Relaxed surfaces of MnNi2Ge3 (Pnma)

Miller indices refer to the conventional cell with roughly a = 5.5 Å, b = 10.5 Å, c = 5.9 Å. A slab's termination, or an adsorbate's site, needn't be the most stable one. Unless it was free, the lattice is the bulk crystal's, which may come from another functional.

A (031) slab (48 Ge, 16 Mn and 32 Ni atoms), relaxed in r2SCAN:
96
Lattice="5.4518 0 0 0 20.7529 0 0 0 25.3001" pbc="T T F"
Ge 3.661 1.717 7.243
Ge 4.517 12.094 7.242
Ge 4.471 5.02 7.338
Ge 3.665 8.282 7.271
Ge 3.707 15.397 7.338
Ge 4.513 18.659 7.271
Mn 5.425 9.857 8.034
Mn 2.753 20.234 8.035
Ni 5.42 2.956 8.195
Ni 2.776 6.336 8.242
Ni 2.758 13.333 8.193
Ni 5.402 16.713 8.242
Mn 5.378 0.189 8.333
Mn 2.8 10.565 8.331
Ni 2.834 3.657 8.388
Ni 5.344 14.033 8.387
Ni 5.352 7.042 8.482
Ni 2.825 17.419 8.482
Ge 1.029 4.991 8.964
Ge 1.697 15.367 8.963
Ge 1.692 8.384 9.081
Ge 0.991 12.066 9.148
Ge 1.034 18.761 9.082
Ge 1.735 1.69 9.15
Ge 4.375 3.297 10.213
Ge 3.759 7.045 10.225
Ge 3.803 13.673 10.212
Ge 4.419 17.421 10.225
Ge 3.757 0.021 10.318
Ge 4.421 10.397 10.316
Mn 2.659 4.874 10.947
Mn 0.067 15.251 10.947
Ni 0.064 1.382 11.044
Ni 0.06 8.371 10.999
Ni 2.662 11.758 11.042
Ni 2.666 18.747 10.999
Mn 5.417 5.491 11.26
Ni 2.725 8.956 11.273
Mn 2.76 15.867 11.259
Ni 0.001 19.332 11.274
Ni 2.737 1.978 11.385
Ni 5.441 12.354 11.383
Ge 1.024 10.325 12.098
Ge 1.702 20.702 12.099
Ge 1.021 3.367 12.159
Ge 1.671 7.008 12.208
Ge 1.704 13.743 12.158
Ge 1.055 17.384 12.208
Ge 4.43 1.857 13.143
Ge 4.397 8.592 13.092
Ge 3.747 12.233 13.141
Ge 3.781 18.969 13.092
Ge 3.75 5.275 13.202
Ge 4.428 15.651 13.201
Ni 2.715 3.246 13.917
Ni 0.011 13.622 13.915
Ni 5.451 6.644 14.027
Mn 2.691 10.109 14.04
Ni 2.727 17.02 14.026
Mn 0.034 20.486 14.041
Ni 5.388 3.842 14.258
Ni 2.786 7.229 14.301
Ni 2.79 14.218 14.256
Ni 5.392 17.606 14.301
Mn 2.793 0.349 14.354
Mn 5.385 10.726 14.353
Ge 1.695 5.203 14.984
Ge 1.031 15.579 14.982
Ge 1.077 1.927 15.088
Ge 1.033 8.555 15.075
Ge 1.649 12.303 15.087
Ge 1.693 18.932 15.075
Ge 4.461 13.91 16.15
Ge 3.717 3.534 16.152
Ge 4.418 7.216 16.219
Ge 3.76 17.592 16.218
Ge 4.423 0.233 16.337
Ge 3.755 10.609 16.336
Ni 2.626 8.558 16.818
Ni 0.099 18.934 16.818
Ni 2.618 1.567 16.913
Ni 0.108 11.943 16.912
Mn 0.074 5.035 16.969
Mn 2.652 15.411 16.967
Ni 0.032 2.267 17.107
Ni 0.05 9.264 17.059
Ni 2.694 12.644 17.105
Ni 2.676 19.64 17.059
Mn 2.699 5.743 17.267
Mn 0.027 16.119 17.265
Ge 0.981 0.203 17.962
Ge 0.939 7.318 18.029
Ge 1.745 10.58 17.962
Ge 1.787 17.694 18.029
Ge 1.791 3.506 18.058
Ge 0.935 13.883 18.057

A (120) slab (36 Ge, 12 Mn and 24 Ni atoms), relaxed in r2SCAN:
72
Lattice="6.0112 0 0 0 14.9785 0 0 0 25.4491" pbc="T T F"
Ge 3.25 1.766 7.562
Ge 0.094 9.043 7.552
Ge 4.124 12.765 7.71
Ni 4.374 10.506 7.895
Mn 2.28 14.425 7.996
Ni 1.636 3.294 8.221
Ge 0.351 5.278 8.246
Ge 5.656 2.171 8.304
Ni 4.777 14.954 8.517
Ni 1.203 7.401 8.642
Ge 2.674 9.214 8.679
Mn 4.073 4.162 8.791
Mn 2.049 11.692 8.898
Ge 3.479 6.61 9.022
Ge 0.398 13.633 9.526
Ni 4.866 8.499 9.567
Ni 1.107 0.986 9.7
Ge 5.525 11.071 9.745
Ni 1.836 5.335 10.222
Ge 3.343 0.291 10.319
Ge 2.42 2.972 10.341
Ni 4.147 12.978 10.313
Mn 4.845 2.229 10.816
Ge 0.386 7.204 10.784
Mn 1.189 9.628 10.774
Ge 5.579 4.636 10.866
Ni 4.145 6.558 11.389
Ge 3.599 8.971 11.508
Ge 2.58 11.658 11.464
Ni 1.819 13.998 11.539
Ge 0.582 1.005 12.065
Ni 4.875 10.918 12.076
Ge 5.596 13.25 12.19
Ni 1.119 3.426 12.26
Ge 2.589 5.274 12.545
Mn 4.123 0.23 12.703
Mn 1.888 7.708 12.75
Ge 3.422 2.664 12.907
Ni 4.891 4.512 13.193
Ge 0.415 9.667 13.262
Ge 5.428 6.933 13.388
Ni 1.135 11.999 13.377
Ni 4.192 8.919 13.913
Ge 2.411 13.946 13.945
Ge 3.43 11.259 13.988
Ni 1.865 1.38 14.063
Ge 0.432 3.302 14.586
Mn 1.166 5.709 14.637
Ge 5.624 0.734 14.669
Mn 4.822 13.289 14.678
Ge 3.591 4.966 15.112
Ge 2.668 7.648 15.133
Ni 1.863 9.939 15.14
Ni 4.174 2.604 15.23
Ge 0.486 11.846 15.707
Ni 4.904 6.953 15.752
Ge 5.612 9.284 15.927
Ni 1.144 14.418 15.886
Ge 2.531 1.329 16.431
Mn 3.961 11.225 16.555
Mn 1.938 3.777 16.662
Ni 4.808 0.538 16.81
Ge 3.337 13.703 16.773
Ni 1.234 7.963 16.936
Ge 0.354 5.768 17.149
Ge 5.66 2.66 17.207
Ni 4.374 4.644 17.232
Mn 3.731 8.491 17.456
Ni 1.636 12.411 17.558
Ge 1.887 10.152 17.743
Ge 2.761 6.173 17.89
Ge 5.916 13.874 17.9

A (101) slab (36 Ge, 12 Mn and 24 Ni atoms), relaxed in r2SCAN:
72
Lattice="8.1153 0 0 0 10.2696 0 0 0 25.7034" pbc="T T F"
Ge 0.455 2.567 6.837
Ge 1.3 0.095 7.414
Ge 1.3 5.04 7.414
Ge 5.54 5.927 7.829
Ge 5.54 9.477 7.829
Mn 3.215 2.567 7.94
Ge 5.826 2.567 7.851
Mn 7.41 7.702 8.041
Ni 7.295 0.707 8.092
Ni 7.295 4.428 8.092
Ni 3.269 5.875 8.273
Ni 3.269 9.529 8.273
Ni 4.985 0.866 9.523
Mn 0.817 2.567 9.487
Ni 4.985 4.269 9.523
Mn 4.928 7.702 9.5
Ni 0.851 5.952 9.63
Ge 2.467 7.702 9.56
Ni 0.851 9.452 9.63
Ge 2.646 0.848 9.864
Ge 2.646 4.287 9.864
Ge 7.279 0.789 10.372
Ge 7.279 4.346 10.372
Ge 7.422 7.702 10.517
Ge 5.17 2.567 11.188
Ge 5.294 5.929 11.27
Ge 5.294 9.476 11.27
Ge 1.854 5.938 11.855
Ge 1.854 9.466 11.855
Ge 1.998 2.567 12.027
Mn 3.637 7.702 12.049
Ni 3.637 0.813 12.08
Mn 7.661 2.567 12.12
Ni 3.637 4.321 12.08
Ni 7.64 5.929 12.114
Ni 7.64 9.476 12.114
Ni 1.266 0.794 13.589
Ni 1.266 4.341 13.589
Ni 5.269 5.948 13.623
Mn 1.244 7.702 13.583
Ni 5.269 9.456 13.623
Mn 5.269 2.567 13.654
Ge 6.907 7.702 13.676
Ge 7.052 0.803 13.848
Ge 7.052 4.331 13.848
Ge 3.611 0.794 14.434
Ge 3.611 4.341 14.434
Ge 3.735 7.702 14.516
Ge 1.483 2.567 15.186
Ge 1.626 5.923 15.331
Ge 1.626 9.481 15.331
Ge 6.26 5.983 15.84
Ge 6.26 9.422 15.84
Ni 8.054 0.818 16.073
Ge 6.439 2.567 16.143
Ni 8.054 4.317 16.073
Mn 3.977 2.567 16.203
Ni 3.92 6 16.18
Mn 8.088 7.702 16.214
Ni 3.92 9.404 16.18
Ni 5.637 0.741 17.43
Ni 5.637 4.394 17.43
Ni 1.61 5.842 17.611
Ni 1.61 9.563 17.611
Mn 1.495 2.567 17.662
Mn 5.691 7.702 17.763
Ge 3.365 0.792 17.875
Ge 3.365 4.343 17.875
Ge 3.08 7.702 17.852
Ge 7.606 5.226 18.29
Ge 7.606 10.179 18.29
Ge 0.331 7.702 18.862

A (010) slab (24 Ge, 8 Mn and 16 Ni atoms), relaxed in r2SCAN:
48
Lattice="5.4518 0 0 0 6.0112 0 0 0 33.2337" pbc="T T F"
Ge 0.975 3.288 7.171
Ge 3.701 5.729 7.171
Ni 0.046 1.154 7.402
Ni 2.772 1.852 7.402
Mn 2.661 4.157 8.853
Mn 5.387 4.86 8.853
Ge 1.697 0.569 8.967
Ge 4.423 2.437 8.967
Ni 0.035 1.156 10.719
Ni 2.76 1.849 10.719
Ge 1.028 3.432 10.673
Ge 3.753 5.585 10.673
Ge 1.713 0.401 12.297
Ge 4.439 2.604 12.297
Ni 2.691 4.165 12.302
Ni 5.417 4.852 12.302
Ge 1.027 3.613 14.05
Ge 3.753 5.404 14.05
Mn 0.035 1.125 14.058
Mn 2.761 1.881 14.058
Ge 1.708 0.408 15.826
Ge 4.434 2.597 15.826
Ni 2.692 4.162 15.804
Ni 5.418 4.855 15.804
Ni 0.034 1.157 17.429
Ni 2.76 1.849 17.429
Ge 1.018 3.414 17.408
Ge 3.744 5.603 17.408
Ge 1.699 0.607 19.184
Ge 4.424 2.398 19.184
Mn 2.691 4.13 19.176
Mn 5.417 4.887 19.176
Ni 0.035 1.159 20.932
Ni 2.761 1.847 20.932
Ge 1.013 3.407 20.937
Ge 3.739 5.61 20.937
Ni 2.691 4.162 22.515
Ni 5.417 4.855 22.515
Ge 1.698 0.426 22.561
Ge 4.424 2.579 22.561
Ge 1.029 3.575 24.267
Ge 3.755 5.442 24.267
Mn 0.065 1.152 24.38
Mn 2.791 1.854 24.38
Ni 2.68 4.159 25.831
Ni 5.406 4.857 25.831
Ge 1.751 0.282 26.063
Ge 4.477 2.724 26.063

A (121) slab (48 Ge, 16 Mn and 32 Ni atoms), relaxed in r2SCAN:
96
Lattice="8.1153 0 0 -0.7902 13.0652 0 0 0 28.202" pbc="T T F"
Mn 6.618 12.242 7.74
Ge 5.256 0.354 8.05
Ge 1.17 1.082 8.272
Mn 4.14 10.854 8.378
Ge 4.58 8.159 8.481
Ge 1.599 10.651 8.53
Ni 2.304 12.924 8.515
Ni 2.703 6.834 8.73
Ge 0.769 7.952 8.755
Ge 6.673 10.039 9.047
Ni 7.18 1.17 9.309
Ni 6.713 7.687 9.35
Ge 0.589 3.242 9.545
Ni 0.442 5.64 9.535
Ge 6.249 5.312 9.557
Ni 0.039 12.02 9.648
Ge 2.857 4.922 9.929
Mn 3.116 2.379 10.101
Mn 2.792 8.987 10.125
Ge 5.62 2.719 10.158
Ni 4.505 6.724 10.45
Ni 4.929 0.162 10.452
Ge 1.833 13.054 10.801
Ge 4.438 10.864 10.889
Ge 6.413 12.754 11.097
Ge 1.087 10.499 11.292
Ni 7.312 3.927 11.446
Mn 0.456 8.044 11.386
Ni 6.834 10.415 11.44
Mn 0.772 1.585 11.495
Ge 6.087 8.072 11.625
Ge 0.905 5.598 11.805
Ge 5.499 5.285 12.163
Ge 2.978 7.544 12.168
Ni 3.193 5.13 12.382
Ni 2.828 11.714 12.515
Ni 4.931 2.958 12.576
Ge 2.599 2.8 12.744
Ni 4.469 9.46 12.738
Ge 5.147 0.584 12.802
Ge 7.272 2.473 13.249
Mn 7.305 6.516 13.444
Ge 1.943 0.067 13.485
Mn 7.624 0.001 13.575
Ni 0.497 10.747 13.648
Ni 0.848 4.176 13.677
Ge 6.273 10.611 13.794
Ge 0.857 8.394 13.877
Ge 2.804 10.251 14.328
Ge 5.503 8.034 14.411
Ni 3.603 1.403 14.528
Mn 4.942 5.578 14.63
Ni 3.164 7.898 14.557
Ge 2.508 5.513 14.72
Mn 4.471 12.129 14.761
Ge 5.295 3.107 14.956
Ge 7.42 4.995 15.403
Ge 1.852 2.78 15.46
Ni 7.307 9.185 15.467
Ni 7.635 2.622 15.63
Ni 0.833 6.931 15.69
Ni 1.257 0.45 15.822
Ge 7.067 0.295 16.041
Ge 0.682 11.101 16.036
Ge 2.756 13.047 16.4
Ge 5.689 10.573 16.579
Mn 3.679 3.995 16.71
Ni 5.254 1.653 16.759
Ni 4.943 8.23 16.764
Mn 3.204 10.602 16.82
Ge 2.575 8.146 16.913
Ge 5.363 5.891 17.107
Ge 7.338 7.781 17.316
Ge 1.828 5.591 17.404
Ni 7.637 5.417 17.753
Ni 7.271 11.92 17.755
Ge 6.946 2.861 18.047
Mn 1.335 3.201 18.102
Mn 0.869 9.658 18.08
Ge 1.594 0.658 18.276
Ge 6.318 0.267 18.648
Ni 3.622 6.626 18.556
Ge 3.862 2.337 18.66
Ni 3.219 13.004 18.67
Ni 5.386 4.411 18.897
Ni 5.064 10.957 18.855
Ge 5.105 8.605 19.157
Ge 2.894 10.692 19.453
Ni 0.959 11.81 19.473
Ni 1.357 5.721 19.69
Ge 2.064 7.994 19.675
Ge 7.197 10.487 19.725
Mn 7.637 7.792 19.828
Ge 3.281 4.498 19.932
Ge 7.31 5.227 20.155
Mn 5.156 6.403 20.466
